Relaxed structures: P3121 BaZnO2(10-10) on Pna21 BeSiN2(100)

2 cells of BaZnO2(10-10) on 3 of BeSiN2(100), with [1-210] along [010]; the film is strained by +4.6% and −2.1% in the plane and −0.9% along its normal. The learned potential PET-MAD placed the film on the substrate, for up to three pairs of terminations. DFT then relaxed up to 6 Å on each side of the interface, with the rest of the substrate held and the rest of the film rigid, and the same atoms of each slab alone.

The interface (24 Ba, 42 Be, 84 N, 48 O, 42 Si and 24 Zn atoms), relaxed in r2SCAN+rVV10:
264
Lattice="0 5.7387 0 -14.0166 0 0 0 0 50.4" pbc="T T F"
N -13.388 5.062 7.146
N -8.716 5.062 7.146
N -4.043 5.062 7.146
N -13.415 2.176 7.172
N -8.743 2.176 7.172
N -4.071 2.176 7.172
Si -11.794 2.17 7.38
Si -7.122 2.17 7.38
Si -2.449 2.17 7.38
Be -11.843 5.041 7.368
Be -7.171 5.041 7.368
Be -2.498 5.041 7.368
Be -13.999 0.682 7.79
Be -9.326 0.682 7.79
Be -4.654 0.682 7.79
N -11.054 3.613 7.809
N -6.382 3.613 7.809
N -1.71 3.613 7.809
Si -13.967 3.678 7.847
Si -9.295 3.678 7.847
Si -4.623 3.678 7.847
N -11.091 0.734 7.94
N -6.419 0.734 7.94
N -1.747 0.734 7.94
Si -11.686 0.709 9.626
Si -7.014 0.709 9.626
Si -2.342 0.709 9.626
N -13.459 3.598 9.576
N -8.786 3.598 9.576
N -4.114 3.598 9.576
N -13.411 0.715 9.657
N -8.738 0.715 9.657
N -4.066 0.715 9.657
Be -11.714 3.599 9.686
Be -7.041 3.599 9.686
Be -2.369 3.599 9.686
N -11.111 2.142 10.419
N -6.438 2.142 10.419
N -1.766 2.142 10.419
Be -14.003 2.16 10.403
Be -9.33 2.16 10.403
Be -4.658 2.16 10.403
Si -13.995 5.018 10.421
N -11.079 5.03 10.396
Si -9.322 5.018 10.421
N -6.407 5.03 10.396
Si -4.65 5.018 10.421
N -1.735 5.03 10.396
N -13.426 2.169 12.095
Si -11.678 2.152 12.067
N -8.754 2.169 12.095
Si -7.006 2.152 12.067
N -4.082 2.169 12.095
Si -2.333 2.152 12.067
N -13.452 5.003 12.067
Be -11.679 5.02 12.079
N -8.78 5.003 12.067
Be -7.007 5.02 12.079
N -4.108 5.003 12.067
Be -2.335 5.02 12.079
Be -14.015 0.719 12.899
N -11.116 0.735 12.911
Be -9.343 0.719 12.899
N -6.444 0.735 12.911
Be -4.671 0.719 12.899
N -1.772 0.735 12.911
Si -14.014 3.587 12.911
N -11.09 3.57 12.883
Si -9.342 3.587 12.911
N -6.418 3.57 12.883
Si -4.669 3.587 12.911
N -1.746 3.57 12.883
N -13.426 0.701 14.58
Si -11.678 0.718 14.552
N -8.754 0.701 14.58
Si -7.006 0.718 14.552
N -4.082 0.701 14.58
Si -2.333 0.718 14.552
N -13.452 3.605 14.552
Be -11.679 3.588 14.564
N -8.78 3.605 14.552
Be -7.007 3.588 14.564
N -4.108 3.605 14.552
Be -2.335 3.588 14.564
N -11.116 2.134 15.396
N -6.444 2.134 15.396
N -1.772 2.134 15.396
Be -14.015 2.151 15.384
Be -9.343 2.151 15.384
Be -4.671 2.151 15.384
Si -14.014 5.021 15.396
N -11.09 5.038 15.368
Si -9.342 5.021 15.396
N -6.418 5.038 15.368
Si -4.669 5.021 15.396
N -1.746 5.038 15.368
Si -11.678 2.152 17.037
Si -7.006 2.152 17.037
Si -2.333 2.152 17.037
N -13.452 5.003 17.036
Be -11.679 5.02 17.048
N -8.78 5.003 17.036
Be -7.007 5.02 17.048
N -4.108 5.003 17.036
Be -2.335 5.02 17.048
N -13.426 2.169 17.065
N -8.754 2.169 17.065
N -4.082 2.169 17.065
Be -14.015 0.719 17.869
N -11.116 0.735 17.881
Be -9.343 0.719 17.869
N -6.444 0.735 17.881
Be -4.671 0.719 17.869
N -1.772 0.735 17.881
Si -14.014 3.587 17.88
N -11.09 3.57 17.852
Si -9.342 3.587 17.88
N -6.418 3.57 17.852
Si -4.669 3.587 17.88
N -1.746 3.57 17.852
N -13.43 0.719 19.539
Si -11.675 0.749 19.524
N -8.75 0.723 19.55
Si -6.997 0.726 19.526
Si -2.325 0.711 19.537
N -13.454 3.599 19.515
Be -11.675 3.593 19.525
N -8.765 3.604 19.518
Be -6.997 3.574 19.539
N -4.096 3.567 19.529
N -4.082 0.68 19.573
Be -2.315 3.56 19.57
Be -4.673 2.145 20.349
Be -9.372 2.193 20.33
Be -0.007 2.169 20.349
Si -14.015 5.021 20.325
N -11.082 5.045 20.281
Si -9.347 5.025 20.325
N -6.397 5.027 20.3
N -1.745 5.026 20.325
N -6.447 2.125 20.402
N -1.777 2.097 20.421
N -11.122 2.175 20.351
Si -4.651 4.971 20.361
Be -6.993 5.011 21.935
N -13.424 5.054 21.948
Be -11.639 5.073 21.969
N -8.751 5.069 21.954
N -4.072 2.128 22.133
Si -2.287 2.117 22.141
N -13.39 2.214 22.093
Si -11.625 2.195 22.067
N -8.752 2.243 22.145
Si -7.022 2.166 22.091
N -4.116 4.986 22.051
Be -2.305 5 22.086
Be -4.891 0.71 22.346
Be -9.486 0.788 22.433
Be -0.088 0.762 22.458
N -11.039 0.754 22.728
N -1.719 3.587 22.743
N -6.44 0.705 22.838
N -6.439 3.619 22.767
N -11.048 3.651 22.78
Si -0.026 3.66 22.831
Si -9.352 3.721 22.916
N -1.661 0.683 22.956
Si -4.736 3.558 22.951
Zn -7.345 5.525 24.324
O -13.616 4.011 24.364
O -4.458 3.542 24.547
O -8.859 4.16 24.463
Zn -0.921 5.539 24.745
Ba -3.971 0.436 24.921
Ba -11.465 5.412 24.962
O -2.179 4.676 25.928
O -6.848 0.242 26.123
O -13.812 0.523 26.244
Ba -6.53 3.077 26.204
Ba -13.913 3.073 26.663
Zn -3.3 3.403 26.805
O -10.906 1.388 27.011
O -4.079 1.655 27.125
Zn -10.208 3.093 27.108
O -11.576 4.359 27.647
Zn -12.482 0.386 27.74
Zn -5.517 0.39 27.741
O -4.74 4.41 27.755
Ba -8.816 0.184 28.037
Ba -1.96 0.221 28.134
O -8.615 3.298 28.155
O -1.816 3.334 28.419
O -6.521 1.215 29.163
O -13.378 1.265 29.198
Zn -7.873 2.558 29.847
Zn -0.864 2.558 29.847
Ba -11.391 2.927 29.851
Ba -4.383 2.927 29.851
O -9.319 1.27 30.472
O -2.311 1.27 30.472
O -13.978 3.306 31.37
O -6.97 3.306 31.37
Ba -13.697 0.196 31.62
Ba -6.688 0.196 31.62
Zn -10.207 0.376 31.919
Zn -3.199 0.376 31.919
O -11.136 4.441 31.986
O -4.128 4.441 31.986
O -11.643 1.558 32.745
O -4.634 1.558 32.745
Zn -12.544 3.241 32.816
Zn -5.536 3.241 32.816
Ba -9.036 3.072 33.102
Ba -2.028 3.072 33.102
O -8.75 0.439 33.342
O -1.741 0.439 33.342
O -13.435 4.131 34.257
O -6.427 4.131 34.257
Ba -11.391 0.058 34.882
Ba -4.383 0.058 34.882
Zn -7.873 5.427 34.878
Zn -0.864 5.427 34.878
O -9.319 4.14 35.503
O -2.311 4.14 35.503
O -13.978 0.436 36.4
O -6.97 0.436 36.4
Ba -13.697 3.065 36.651
Ba -6.688 3.065 36.651
Zn -10.207 3.246 36.949
Zn -3.199 3.246 36.949
O -11.136 1.572 37.017
O -4.128 1.572 37.017
Zn -12.544 0.371 37.847
Zn -5.536 0.371 37.847
O -11.643 4.428 37.776
O -4.634 4.428 37.776
Ba -9.036 0.202 38.133
Ba -2.028 0.202 38.133
O -8.75 3.309 38.373
O -1.741 3.309 38.373
O -13.448 1.345 39.257
O -6.44 1.345 39.257
Ba -11.247 2.787 39.775
Ba -4.239 2.787 39.775
Zn -7.918 2.516 39.94
Zn -0.91 2.516 39.94
O -9.322 1.193 40.526
O -2.314 1.193 40.526
O -7.337 3.251 41.668
O -0.328 3.251 41.668
Ba -13.881 0.212 41.78
Ba -6.873 0.212 41.78
O -11.372 4.442 41.812
O -4.363 4.442 41.812
Zn -10.292 0.325 42.087
Zn -3.284 0.325 42.087
Zn -12.621 3.131 42.379
Zn -5.613 3.131 42.379
O -11.676 1.591 42.647
O -4.668 1.591 42.647
Ba -9.401 3.189 43.269
Ba -2.392 3.189 43.269
O -8.863 5.627 43.278
O -1.854 5.627 43.278

The strained slab of P3121 BaZnO2(10-10) alone (24 Ba, 48 O and 24 Zn atoms), relaxed in r2SCAN+rVV10:
96
Lattice="0 5.7387 0 -14.0166 0 0 0 0 32" pbc="T T F"
O -13.329 4.106 6.556
O -6.321 4.106 6.556
Ba -11.629 0.074 6.926
Ba -4.621 0.074 6.926
Zn -7.837 4.963 7.164
Zn -0.828 4.963 7.164
O -9.574 4.532 7.671
O -2.566 4.532 7.671
O -13.987 0.392 8.534
O -6.979 0.393 8.534
Ba -13.581 2.948 8.87
Ba -6.572 2.948 8.87
Zn -10.21 3.276 9.019
Zn -3.202 3.276 9.019
O -11.168 1.602 9.071
O -4.16 1.602 9.071
O -11.603 4.439 9.937
O -4.595 4.439 9.937
Zn -12.563 0.321 9.976
Zn -5.555 0.321 9.976
Ba -9.097 0.224 10.182
Ba -2.089 0.224 10.182
O -8.755 3.273 10.437
O -1.747 3.273 10.437
O -13.414 1.288 11.385
O -6.406 1.288 11.385
Zn -7.869 2.552 12.009
Zn -0.861 2.552 12.009
Ba -11.388 2.922 12.013
Ba -4.379 2.922 12.013
O -9.316 1.265 12.634
O -2.308 1.265 12.634
O -13.975 3.301 13.531
O -6.966 3.301 13.531
Ba -13.693 0.19 13.782
Ba -6.685 0.19 13.782
Zn -10.203 0.371 14.081
Zn -3.195 0.371 14.081
O -11.132 4.436 14.148
O -4.124 4.436 14.148
O -11.639 1.553 14.907
O -4.631 1.553 14.907
Zn -12.541 3.236 14.978
Zn -5.532 3.236 14.978
Ba -9.033 3.067 15.264
Ba -2.024 3.067 15.264
O -8.746 0.434 15.504
O -1.738 0.434 15.504
O -13.431 4.126 16.419
O -6.423 4.126 16.419
Ba -11.388 0.052 17.043
Ba -4.379 0.052 17.043
Zn -7.869 5.422 17.04
Zn -0.861 5.422 17.04
O -9.316 4.135 17.665
O -2.308 4.135 17.665
O -13.975 0.431 18.562
O -6.966 0.431 18.562
Ba -13.693 3.06 18.812
Ba -6.685 3.06 18.812
Zn -10.203 3.241 19.111
Zn -3.195 3.241 19.111
O -11.132 1.567 19.179
O -4.124 1.567 19.179
O -11.639 4.423 19.937
O -4.631 4.423 19.937
Zn -12.541 0.366 20.008
Zn -5.532 0.366 20.008
Ba -9.033 0.197 20.294
Ba -2.024 0.197 20.294
O -8.746 3.304 20.534
O -1.738 3.304 20.534
O -13.445 1.339 21.419
O -6.436 1.339 21.419
Ba -11.244 2.782 21.937
Ba -4.235 2.782 21.937
Zn -7.915 2.511 22.102
Zn -0.906 2.511 22.102
O -9.319 1.188 22.687
O -2.31 1.188 22.687
O -7.333 3.246 23.829
O -0.325 3.246 23.829
Ba -13.878 0.207 23.941
Ba -6.869 0.207 23.941
O -11.368 4.437 23.974
O -4.36 4.437 23.974
Zn -10.288 0.32 24.248
Zn -3.28 0.32 24.248
Zn -12.617 3.126 24.54
Zn -5.609 3.126 24.54
O -11.672 1.585 24.808
O -4.664 1.585 24.808
Ba -9.397 3.184 25.431
Ba -2.389 3.184 25.431
O -8.859 5.622 25.439
O -1.851 5.622 25.439

The interface (24 Ba, 42 Be, 84 N, 48 O, 42 Si and 24 Zn atoms), relaxed in r2SCAN+rVV10:
264
Lattice="0 5.7387 0 -14.0166 0 0 0 0 50.4" pbc="T T F"
N -13.415 2.176 6.934
N -8.743 2.176 6.934
N -4.071 2.176 6.934
N -13.388 5.062 6.908
N -8.716 5.062 6.908
N -4.043 5.062 6.908
Si -11.794 2.17 7.142
Si -7.122 2.17 7.142
Si -2.449 2.17 7.142
Be -11.843 5.041 7.13
Be -7.171 5.041 7.13
Be -2.498 5.041 7.13
Be -13.999 0.682 7.551
Be -9.326 0.682 7.551
Be -4.654 0.682 7.551
N -11.054 3.613 7.571
N -6.382 3.613 7.571
N -1.71 3.613 7.571
Si -13.967 3.678 7.608
Si -9.295 3.678 7.608
Si -4.623 3.678 7.608
N -11.091 0.734 7.702
N -6.419 0.734 7.702
N -1.747 0.734 7.702
N -13.459 3.598 9.337
N -8.786 3.598 9.337
N -4.114 3.598 9.337
N -13.411 0.715 9.419
Si -11.686 0.709 9.388
N -8.738 0.715 9.419
Si -7.014 0.709 9.388
N -4.066 0.715 9.419
Si -2.342 0.709 9.388
Be -11.714 3.599 9.448
Be -7.041 3.599 9.448
Be -2.369 3.599 9.448
N -11.111 2.142 10.181
N -6.438 2.142 10.181
N -1.766 2.142 10.181
Be -14.003 2.16 10.165
Be -9.33 2.16 10.165
Be -4.658 2.16 10.165
Si -13.995 5.018 10.182
N -11.079 5.03 10.158
Si -9.322 5.018 10.182
N -6.407 5.03 10.158
Si -4.65 5.018 10.182
N -1.735 5.03 10.158
Si -11.678 2.152 11.829
Si -7.006 2.152 11.829
Si -2.333 2.152 11.829
N -13.452 5.003 11.829
Be -11.679 5.02 11.841
N -8.78 5.003 11.829
Be -7.007 5.02 11.841
N -4.108 5.003 11.829
Be -2.335 5.02 11.841
N -13.426 2.169 11.857
N -8.754 2.169 11.857
N -4.082 2.169 11.857
N -11.09 3.57 12.645
N -6.418 3.57 12.645
N -1.746 3.57 12.645
Be -14.015 0.719 12.661
N -11.116 0.735 12.673
Be -9.343 0.719 12.661
N -6.444 0.735 12.673
Be -4.671 0.719 12.661
N -1.772 0.735 12.673
Si -14.014 3.587 12.673
Si -9.342 3.587 12.673
Si -4.669 3.587 12.673
N -13.426 0.701 14.342
Si -11.678 0.718 14.314
N -8.754 0.701 14.342
Si -7.006 0.718 14.314
N -4.082 0.701 14.342
Si -2.333 0.718 14.314
N -13.452 3.605 14.313
Be -11.679 3.588 14.325
N -8.78 3.605 14.313
Be -7.007 3.588 14.325
N -4.108 3.605 14.313
Be -2.335 3.588 14.325
Be -14.015 2.151 15.146
Be -9.343 2.151 15.146
Be -4.671 2.151 15.146
N -11.09 5.038 15.129
N -6.418 5.038 15.129
N -1.746 5.038 15.129
N -11.116 2.134 15.158
N -6.444 2.134 15.158
N -1.772 2.134 15.158
Si -14.014 5.021 15.157
Si -9.342 5.021 15.157
Si -4.669 5.021 15.157
N -13.426 2.169 16.826
Si -11.678 2.152 16.798
N -8.754 2.169 16.826
Si -7.006 2.152 16.798
N -4.082 2.169 16.826
Si -2.333 2.152 16.798
N -13.452 5.003 16.798
Be -11.679 5.02 16.81
N -8.78 5.003 16.798
Be -7.007 5.02 16.81
N -4.108 5.003 16.798
Be -2.335 5.02 16.81
Be -14.015 0.719 17.631
N -11.116 0.735 17.642
Be -9.343 0.719 17.631
N -6.444 0.735 17.642
Be -4.671 0.719 17.631
N -1.772 0.735 17.642
Si -14.014 3.587 17.642
N -11.09 3.57 17.614
Si -9.342 3.587 17.642
N -6.418 3.57 17.614
Si -4.669 3.587 17.642
N -1.746 3.57 17.614
N -13.421 0.702 19.304
Si -11.667 0.734 19.273
N -8.753 0.711 19.334
Si -6.987 0.728 19.307
N -4.09 0.699 19.32
Si -2.35 0.726 19.279
N -13.442 3.588 19.278
Be -11.666 3.579 19.276
N -8.769 3.591 19.286
Be -6.981 3.587 19.326
N -4.114 3.602 19.29
Be -2.355 3.572 19.292
N -11.065 5.031 20.024
N -1.74 5.025 20.049
N -11.121 2.149 20.128
N -1.775 2.13 20.139
Be -9.355 2.183 20.101
Be -0.022 2.151 20.087
Si -9.309 5.001 20.114
N -6.419 5.047 20.112
Si -0.003 5.007 20.074
N -6.468 2.144 20.155
Be -4.685 2.148 20.158
Si -4.681 5.018 20.151
Be -11.639 5.037 21.602
N -13.435 5.017 21.726
Be -2.316 5.018 21.68
Si -11.662 2.15 21.812
Si -2.353 2.114 21.818
N -13.423 2.157 21.822
Si -6.992 2.167 21.849
N -4.084 2.158 21.826
N -8.771 5.046 21.787
N -4.084 4.99 21.785
N -8.77 2.23 21.936
Be -6.981 5.075 21.951
Be -9.495 0.758 22.137
Be -0.163 0.714 22.218
N -11.065 0.705 22.516
N -11.085 3.642 22.494
N -1.729 0.68 22.584
N -6.409 3.595 22.574
Si -4.71 3.583 22.642
N -1.715 3.58 22.561
Si -0.007 3.607 22.591
Be -4.709 0.679 22.67
N -6.452 0.782 22.685
Si -9.364 3.699 22.738
Zn -11.796 5.053 23.843
Zn -2.65 5.028 23.96
O -13.36 3.686 24.098
O -4.161 3.581 24.18
O -4.312 0.622 24.289
O -9.157 3.873 24.371
Zn -6.001 1.607 24.457
Zn -12.905 1.986 24.993
Ba -9.223 1.187 25.064
Ba -2.281 1.985 25.156
O -11.82 0.515 25.348
O -2.103 5.206 25.788
O -6.851 2.175 26.057
O -13.872 2.597 26.477
Ba -4.633 4.62 26.535
Zn -8.045 3.589 26.683
Zn -1.117 4.088 26.911
Ba -11.799 4.26 26.965
O -9.653 2.636 27.305
O -2.716 2.95 27.567
O -7.271 4.636 28.096
O -0.17 4.722 28.429
Ba -6.869 1.528 28.621
Ba -14.007 1.554 28.698
Zn -3.486 1.789 28.841
Zn -10.457 1.754 28.86
O -11.312 0.045 29.003
O -4.444 0.126 28.972
O -11.906 2.93 29.708
O -4.898 2.93 29.708
Zn -12.807 4.612 29.779
Zn -5.799 4.612 29.779
Ba -9.3 4.444 30.065
Ba -2.291 4.444 30.065
O -9.013 1.811 30.305
O -2.005 1.811 30.305
O -13.698 5.503 31.22
O -6.69 5.503 31.22
Zn -8.136 1.06 31.841
Zn -1.128 1.06 31.841
Ba -11.654 1.43 31.845
Ba -4.646 1.43 31.845
O -9.583 5.512 32.466
O -2.575 5.512 32.466
O -7.233 1.808 33.363
O -0.225 1.808 33.363
Ba -13.96 4.437 33.614
Ba -6.952 4.437 33.614
Zn -10.47 4.618 33.912
Zn -3.462 4.618 33.912
O -11.399 2.944 33.98
O -4.391 2.944 33.98
O -11.906 0.061 34.739
O -4.898 0.061 34.739
Zn -12.807 1.743 34.81
Zn -5.799 1.743 34.81
Ba -9.3 1.574 35.096
Ba -2.291 1.574 35.096
O -9.013 4.681 35.335
O -2.005 4.681 35.335
O -13.698 2.634 36.251
O -6.69 2.634 36.251
Zn -8.136 3.929 36.871
Zn -1.128 3.929 36.871
Ba -11.654 4.299 36.875
Ba -4.646 4.299 36.875
O -9.583 2.642 37.496
O -2.575 2.642 37.496
O -7.214 4.682 38.378
O -0.205 4.682 38.378
Ba -13.959 1.571 38.655
Ba -6.951 1.571 38.655
Zn -10.46 1.753 38.953
Zn -3.452 1.753 38.953
O -11.399 0.069 39.061
O -4.391 0.069 39.061
O -11.885 2.908 39.792
O -4.876 2.908 39.792
Zn -12.811 4.573 39.835
Zn -5.803 4.573 39.835
Ba -9.303 4.477 40.119
Ba -2.295 4.477 40.119
O -9.011 1.832 40.334
O -2.003 1.832 40.334
O -13.664 5.437 41.308
O -6.656 5.437 41.308
Zn -8.161 1.152 41.928
Zn -1.153 1.152 41.928
Ba -11.694 1.324 41.888
Ba -4.685 1.324 41.888
O -9.46 5.509 42.523
O -2.452 5.509 42.523
O -13.948 2.118 43.007
O -6.94 2.118 43.007
Ba -7.447 4.42 43.506
Ba -0.438 4.42 43.506

The strained slab of P3121 BaZnO2(10-10) alone (24 Ba, 48 O and 24 Zn atoms), relaxed in r2SCAN+rVV10:
96
Lattice="0 5.7387 0 -14.0166 0 0 0 0 33.6" pbc="T T F"
O -11.107 2.865 7.033
O -4.098 2.867 7.039
Zn -10.651 4.607 7.294
Zn -3.636 4.608 7.297
Zn -12.462 1.923 7.936
Zn -5.453 1.921 7.938
O -11.663 0.238 8.079
O -4.651 0.238 8.082
Ba -9.121 1.616 8.095
Ba -2.11 1.618 8.096
O -9.04 4.809 8.37
O -2.022 4.811 8.365
O -13.74 2.558 9.159
O -6.734 2.556 9.158
Zn -8.079 4 9.776
Zn -1.068 4.002 9.776
Ba -11.681 4.322 10.028
Ba -4.677 4.32 10.028
O -9.536 2.672 10.509
O -2.527 2.674 10.509
O -7.189 4.673 11.356
O -0.181 4.675 11.357
Ba -13.987 1.598 11.625
Ba -6.979 1.597 11.625
Zn -10.449 1.769 11.935
Zn -3.44 1.769 11.934
O -11.361 0.095 12.101
O -4.353 0.096 12.1
O -11.897 2.947 12.775
O -4.889 2.947 12.775
Zn -12.799 4.629 12.846
Zn -5.79 4.629 12.846
Ba -9.291 4.46 13.132
Ba -2.283 4.46 13.132
O -9.004 1.828 13.372
O -1.996 1.828 13.372
O -13.69 5.52 14.287
O -6.681 5.52 14.287
Zn -8.127 1.077 14.908
Zn -1.119 1.077 14.908
Ba -11.646 1.446 14.912
Ba -4.637 1.446 14.912
O -9.574 5.528 15.533
O -2.566 5.528 15.533
O -7.225 1.825 16.43
O -0.216 1.825 16.43
Ba -13.951 4.454 16.681
Ba -6.943 4.454 16.681
O -11.39 2.961 17.047
O -4.382 2.961 17.047
Zn -10.462 4.634 16.98
Zn -3.453 4.634 16.98
O -11.897 0.078 17.806
O -4.889 0.078 17.806
Zn -12.799 1.76 17.877
Zn -5.79 1.76 17.877
Ba -9.291 1.591 18.163
Ba -2.283 1.591 18.163
O -9.004 4.697 18.403
O -1.996 4.697 18.403
O -13.69 2.651 19.318
O -6.681 2.651 19.318
Zn -8.127 3.946 19.939
Zn -1.119 3.946 19.939
Ba -11.646 4.316 19.942
Ba -4.637 4.316 19.942
O -9.574 2.659 20.563
O -2.566 2.659 20.563
O -7.205 4.699 21.445
O -0.197 4.699 21.445
Ba -13.95 1.588 21.722
Ba -6.942 1.588 21.722
Zn -10.451 1.769 22.02
Zn -3.443 1.769 22.02
O -11.39 0.086 22.128
O -4.382 0.086 22.128
O -11.876 2.925 22.859
O -4.867 2.925 22.859
Zn -12.803 4.59 22.902
Zn -5.794 4.59 22.902
Ba -9.294 4.494 23.186
Ba -2.286 4.494 23.186
O -9.003 1.849 23.402
O -1.994 1.849 23.402
O -13.656 5.454 24.375
O -6.647 5.454 24.375
Zn -8.153 1.168 24.995
Zn -1.144 1.168 24.995
Ba -11.685 1.341 24.956
Ba -4.677 1.341 24.956
O -9.451 5.526 25.59
O -2.443 5.526 25.59
O -13.94 2.134 26.074
O -6.931 2.134 26.074
Ba -7.438 4.437 26.573
Ba -0.43 4.437 26.573
